Relaxed structures: R-3m PtTe(0001) on Fm-3m Cu(111)

4 cells of PtTe(0001) on 9 of Cu(111), with [11-20] along [10-1]; the film is strained by −4.4% and −4.4% in the plane and +6.5% along its normal. The learned potential PET-MAD placed the film on the substrate, for up to three pairs of terminations. DFT then relaxed up to 6 Å on each side of the interface, with the rest of the substrate held and the rest of the film rigid, and the same atoms of each slab alone.

The interface (54 Cu, 16 Pt and 16 Te atoms), relaxed in r2SCAN+rVV10:
86
Lattice="7.5718 0 0 -3.7859 6.5574 0 0 0 38.4" pbc="T T F"
Cu 1.262 0.724 7.187
Cu 3.786 0.724 7.187
Cu 6.31 0.724 7.187
Cu 0.001 2.909 7.187
Cu 2.524 2.909 7.187
Cu 5.048 2.909 7.187
Cu -1.261 5.095 7.187
Cu 1.262 5.095 7.187
Cu 3.786 5.095 7.187
Cu 0 1.452 9.215
Cu 2.524 1.452 9.215
Cu 5.048 1.452 9.215
Cu -1.262 3.638 9.215
Cu 1.262 3.638 9.215
Cu 3.786 3.638 9.215
Cu -2.524 5.824 9.215
Cu 0 5.824 9.215
Cu 2.524 5.824 9.215
Cu 0.005 0.002 11.247
Cu 2.529 0.002 11.247
Cu 5.053 0.002 11.247
Cu -1.257 2.188 11.247
Cu 1.267 2.188 11.247
Cu 3.791 2.188 11.247
Cu -2.519 4.374 11.247
Cu 0.005 4.374 11.247
Cu 2.529 4.374 11.247
Cu 1.273 0.728 13.296
Cu 3.791 0.727 13.298
Cu 6.317 0.729 13.304
Cu 0.008 2.916 13.304
Cu 2.531 2.913 13.288
Cu 5.055 2.916 13.304
Cu -1.253 5.105 13.298
Cu 1.267 5.103 13.29
Cu 3.796 5.103 13.288
Cu 1.276 3.651 15.339
Cu 3.78 3.652 15.34
Cu 2.529 5.822 15.34
Cu 0.009 1.458 15.353
Cu 2.529 1.469 15.352
Cu 5.05 1.46 15.355
Cu -1.258 3.649 15.355
Cu -2.526 5.828 15.352
Cu 0.012 5.828 15.353
Cu 2.528 0.005 17.352
Cu 5.056 0.002 17.384
Cu 7.57 0.001 17.381
Cu -1.258 2.19 17.393
Cu 1.267 2.198 17.382
Cu 3.789 2.199 17.384
Cu 0.009 4.374 17.384
Cu 2.525 4.378 17.411
Cu 5.044 4.373 17.383
Te 6.329 0.003 19.755
Te 0.654 3.288 19.756
Te 4.43 3.289 19.758
Te 2.543 0.007 19.862
Pt 0.635 1.109 21.196
Pt 4.45 1.109 21.195
Pt -1.244 4.362 21.196
Pt 2.541 4.38 21.176
Pt 2.541 2.196 22.74
Pt -3.14 5.472 22.74
Pt 0.65 5.471 22.741
Pt -1.244 2.193 22.771
Te 2.539 0.01 24.11
Te 0.657 3.291 24.112
Te 4.425 3.292 24.109
Te 2.542 6.556 24.112
Te 0.63 1.113 27
Te 4.415 1.113 27
Te -1.263 4.391 27
Te 2.522 4.391 27
Pt -1.263 2.204 28.389
Pt 2.522 2.204 28.389
Pt -3.156 5.483 28.389
Pt 0.63 5.483 28.389
Pt 2.522 0.017 29.94
Pt 6.308 0.017 29.94
Pt 0.629 3.296 29.94
Pt 4.415 3.296 29.94
Te 0.628 1.11 31.331
Te 4.414 1.11 31.331
Te -1.265 4.389 31.331
Te 2.521 4.389 31.331

The strained slab of R-3m PtTe(0001) alone (16 Pt and 16 Te atoms), relaxed in r2SCAN+rVV10:
32
Lattice="7.5718 0 0 -3.7859 6.5574 0 0 0 25.6" pbc="T T F"
Te 2.536 0.014 7.057
Te 6.322 0.014 7.057
Te 0.643 3.292 7.057
Te 4.429 3.292 7.057
Pt 0.646 1.104 8.421
Pt 4.432 1.104 8.421
Pt -1.247 4.383 8.421
Pt 2.539 4.383 8.421
Pt -1.251 2.2 9.987
Pt 2.535 2.2 9.987
Pt -3.144 5.479 9.987
Pt 0.642 5.479 9.987
Te 2.535 0.015 11.355
Te 6.321 0.014 11.355
Te 0.642 3.293 11.355
Te 4.428 3.293 11.355
Te 0.65 1.106 14.197
Te 4.436 1.106 14.197
Te -1.243 4.385 14.197
Te 2.543 4.385 14.197
Pt -1.243 2.197 15.586
Pt 2.543 2.197 15.586
Pt -3.135 5.476 15.586
Pt 0.65 5.476 15.586
Pt 2.543 0.01 17.138
Pt 6.329 0.01 17.138
Pt 0.65 3.289 17.138
Pt 4.436 3.289 17.138
Te 0.649 1.103 18.528
Te 4.435 1.103 18.528
Te -1.244 4.382 18.528
Te 2.542 4.382 18.528
